Relaxed structures from a DFT study of In on Rh's site at the 1/2⟨110⟩ edge dislocation in Rh (Fm-3m)

They can include metastable forms and reference structures, such as a clean host or a free molecule. Learned potentials proposed many of the starting structures, and made any amorphous part.

The defect in the perfect supercell (InRh287), relaxed in PBEsol with the first 48 atoms held:
288
Lattice="21.3903 0 0 10.6951 19.6482 0 0 0 9.2623" pbc="T T T"
Rh 5.348 6.549 0
Rh 8.021 6.549 0
Rh 10.695 6.549 0
Rh 13.369 6.549 0
Rh 9.358 2.183 0.772
Rh 17.38 8.733 0.772
Rh 20.053 8.733 0.772
Rh 22.727 8.733 0.772
Rh 20.053 15.282 0.772
Rh 8.021 4.366 1.544
Rh 10.695 4.366 1.544
Rh 18.717 10.916 1.544
Rh 21.39 10.916 1.544
Rh 9.358 0 2.316
Rh 6.685 6.549 2.316
Rh 9.358 6.549 2.316
Rh 12.032 6.549 2.316
Rh 20.053 13.099 2.316
Rh 16.043 8.733 3.087
Rh 18.717 8.733 3.087
Rh 21.39 8.733 3.087
Rh 24.064 8.733 3.087
Rh 9.358 4.366 3.859
Rh 20.053 10.916 3.859
Rh 5.348 6.549 4.631
Rh 8.021 6.549 4.631
Rh 10.695 6.549 4.631
Rh 13.369 6.549 4.631
Rh 9.358 2.183 5.403
Rh 17.38 8.733 5.403
Rh 20.053 8.733 5.403
Rh 22.727 8.733 5.403
Rh 20.053 15.282 5.403
Rh 8.021 4.366 6.175
Rh 10.695 4.366 6.175
Rh 18.717 10.916 6.175
Rh 21.39 10.916 6.175
Rh 9.358 0 6.947
Rh 6.685 6.549 6.947
Rh 9.358 6.549 6.947
Rh 12.032 6.549 6.947
Rh 20.053 13.099 6.947
Rh 16.043 8.733 7.719
Rh 18.717 8.733 7.719
Rh 21.39 8.733 7.719
Rh 24.064 8.733 7.719
Rh 9.358 4.366 8.49
Rh 20.053 10.916 8.49
Rh 0.028 0.046 0.013
Rh 2.682 0.004 0.002
Rh 5.353 0.003 0.001
Rh 8.023 0 0
Rh 10.693 0 0
Rh 13.362 0.004 0.002
Rh 16.032 0.005 0.001
Rh 18.689 0.044 0.013
Rh 16.042 6.551 0
Rh 18.716 6.552 -0.001
Rh 21.391 6.552 0
Rh 24.065 6.552 0
Rh 8.019 13.088 0.002
Rh 10.696 13.089 0.002
Rh 13.371 13.097 0
Rh 16.044 13.098 0
Rh 18.717 13.098 0
Rh 21.389 13.098 0
Rh 24.062 13.098 0
Rh 26.736 13.097 0
Rh 1.348 2.202 0.776
Rh 4.017 2.186 0.773
Rh 6.686 2.184 0.773
Rh 12.03 2.184 0.773
Rh 14.699 2.187 0.773
Rh 17.368 2.202 0.776
Rh 20.053 2.194 0.771
Rh 6.684 8.731 0.773
Rh 9.358 8.73 0.772
Rh 12.033 8.73 0.773
Rh 14.706 8.732 0.772
Rh 25.401 8.732 0.772
Rh 9.358 15.238 0.803
Rh 12.03 15.283 0.769
Rh 14.709 15.282 0.771
Rh 17.382 15.281 0.772
Rh 22.724 15.281 0.772
Rh 25.397 15.281 0.77
Rh 28.077 15.283 0.769
Rh 2.674 4.367 1.543
Rh 5.349 4.369 1.544
Rh 13.367 4.368 1.544
Rh 16.042 4.367 1.543
Rh 18.716 4.374 1.543
Rh 21.391 4.375 1.543
Rh 8.02 10.909 1.546
Rh 10.697 10.909 1.545
Rh 13.37 10.914 1.544
Rh 16.044 10.915 1.544
Rh 24.063 10.915 1.544
Rh 26.737 10.915 1.544
Rh 13.377 17.466 1.549
Rh 16.05 17.465 1.546
Rh 18.719 17.465 1.544
Rh 21.387 17.465 1.544
Rh 24.056 17.465 1.547
Rh 26.729 17.468 1.549
Rh 10.722 17.465 1.585
Rh 29.382 17.465 1.586
Rh 1.345 0.006 2.316
Rh 4.016 0.002 2.316
Rh 6.687 0.001 2.316
Rh 12.028 0.001 2.316
Rh 14.7 0.003 2.316
Rh 17.37 0.008 2.316
Rh 20.053 -0.001 2.308
Rh 14.706 6.55 2.316
Rh 4.011 6.55 2.316
Rh 17.379 6.552 2.315
Rh 20.054 6.551 2.316
Rh 22.729 6.552 2.316
Rh 9.358 13.081 2.328
Rh 12.033 13.096 2.317
Rh 14.708 13.097 2.315
Rh 17.381 13.098 2.315
Rh 22.726 13.098 2.315
Rh 25.399 13.097 2.315
Rh 28.074 13.097 2.317
Rh 2.679 2.187 3.091
Rh 5.35 2.184 3.088
Rh 8.022 2.184 3.088
Rh 10.694 2.184 3.088
Rh 13.366 2.184 3.088
Rh 16.038 2.187 3.091
Rh 18.714 2.188 3.082
Rh 21.393 2.188 3.083
Rh 5.348 8.733 3.088
Rh 8.021 8.73 3.089
Rh 10.695 8.73 3.089
Rh 13.369 8.733 3.088
Rh 10.698 15.278 3.095
Rh 13.375 15.278 3.085
Rh 16.046 15.28 3.087
Rh 18.718 15.281 3.087
Rh 21.389 15.281 3.087
Rh 24.061 15.28 3.086
Rh 26.732 15.279 3.085
Rh 29.41 15.277 3.095
Rh 4.012 4.368 3.859
Rh 6.685 4.366 3.86
Rh 12.031 4.367 3.86
Rh 14.704 4.368 3.86
Rh 17.378 4.37 3.859
Rh 20.053 4.367 3.86
Rh 22.729 4.37 3.86
Rh 6.682 10.912 3.859
Rh 9.358 10.915 3.859
Rh 12.033 10.912 3.86
Rh 14.708 10.914 3.859
Rh 17.381 10.915 3.859
Rh 22.726 10.915 3.859
Rh 25.399 10.914 3.859
Rh 12.055 17.465 3.86
Rh 14.718 17.465 3.86
Rh 17.383 17.465 3.859
Rh 20.053 17.465 3.859
Rh 22.724 17.465 3.86
Rh 25.389 17.465 3.859
Rh 28.051 17.465 3.858
Rh 30.748 17.465 3.859
Rh 0.002 0.005 4.623
Rh 2.679 0.003 4.633
Rh 5.351 0.002 4.633
Rh 8.022 0.001 4.632
Rh 10.694 0.001 4.632
Rh 13.365 0.002 4.632
Rh 16.037 0.004 4.633
Rh 18.713 0.004 4.623
Rh 16.043 6.549 4.63
Rh 24.064 6.549 4.63
Rh 18.717 6.552 4.63
Rh 21.39 6.552 4.63
Rh 8.019 13.094 4.636
Rh 10.697 13.094 4.636
Rh 13.374 13.095 4.628
Rh 16.045 13.098 4.63
Rh 18.717 13.098 4.631
Rh 21.389 13.098 4.631
Rh 24.061 13.098 4.63
Rh 26.733 13.096 4.628
Rh 1.338 2.185 5.402
Rh 4.012 2.185 5.403
Rh 6.685 2.184 5.404
Rh 12.03 2.184 5.404
Rh 14.703 2.185 5.404
Rh 17.378 2.186 5.402
Rh 20.053 2.201 5.391
Rh 6.683 8.73 5.403
Rh 9.358 8.73 5.403
Rh 12.033 8.73 5.404
Rh 14.706 8.732 5.403
Rh 25.4 8.732 5.403
Rh 9.358 15.283 5.411
Rh 12.041 15.274 5.403
Rh 14.711 15.279 5.403
Rh 17.383 15.281 5.403
Rh 22.724 15.281 5.403
Rh 25.395 15.28 5.403
Rh 28.066 15.276 5.403
Rh 10.724 17.465 6.133
Rh 29.385 17.465 6.134
Rh 2.675 4.367 6.175
Rh 5.348 4.367 6.175
Rh 13.368 4.367 6.175
Rh 16.041 4.368 6.175
Rh 18.715 4.373 6.173
Rh 21.392 4.373 6.173
Rh 8.021 10.907 6.175
Rh 10.695 10.908 6.175
Rh 13.37 10.915 6.176
Rh 16.044 10.914 6.175
Rh 24.062 10.913 6.174
Rh 26.737 10.915 6.176
Rh 13.378 17.463 6.169
Rh 16.05 17.465 6.172
Rh 18.719 17.465 6.175
Rh 21.388 17.465 6.175
Rh 24.056 17.465 6.172
Rh 26.73 17.464 6.169
Rh 1.334 -0.001 6.95
Rh 4.014 0.001 6.949
Rh 6.687 0.001 6.947
Rh 12.029 0.001 6.947
Rh 14.702 0 6.948
Rh 17.381 -0.001 6.949
Rh 20.054 0.044 6.916
Rh 4.011 6.55 6.946
Rh 14.705 6.551 6.946
Rh 17.379 6.551 6.945
Rh 20.053 6.552 6.946
Rh 22.728 6.551 6.946
Rh 9.358 13.088 6.948
Rh 12.043 13.08 6.943
Rh 14.712 13.095 6.946
Rh 17.381 13.098 6.946
Rh 22.726 13.098 6.946
Rh 25.395 13.096 6.946
Rh 28.063 13.08 6.942
Rh 2.676 2.185 7.718
Rh 5.349 2.184 7.719
Rh 8.022 2.183 7.719
Rh 10.694 2.184 7.719
Rh 13.367 2.184 7.718
Rh 16.041 2.185 7.719
Rh 18.715 2.193 7.717
Rh 21.392 2.194 7.717
Rh 5.346 8.73 7.718
Rh 8.021 8.73 7.719
Rh 10.695 8.73 7.719
Rh 13.37 8.731 7.718
Rh 10.723 15.237 7.705
Rh 29.384 15.236 7.705
Rh 13.379 15.277 7.717
Rh 16.049 15.278 7.717
Rh 18.718 15.282 7.719
Rh 21.388 15.282 7.718
Rh 24.058 15.279 7.717
Rh 26.729 15.278 7.717
Rh 4.013 4.368 8.49
Rh 6.685 4.366 8.49
Rh 12.031 4.367 8.491
Rh 14.704 4.368 8.489
Rh 17.378 4.373 8.488
Rh 20.053 4.371 8.489
Rh 22.729 4.373 8.489
Rh 6.682 10.909 8.492
Rh 9.358 10.911 8.492
Rh 12.034 10.909 8.493
Rh 14.708 10.914 8.491
Rh 17.38 10.915 8.49
Rh 22.726 10.916 8.491
Rh 25.399 10.914 8.491
Rh 12.09 17.464 8.489
Rh 14.729 17.465 8.49
Rh 17.378 17.465 8.491
Rh 20.053 17.465 8.491
Rh 22.729 17.465 8.49
Rh 25.378 17.465 8.491
Rh 28.017 17.466 8.492
In 30.748 17.465 8.491
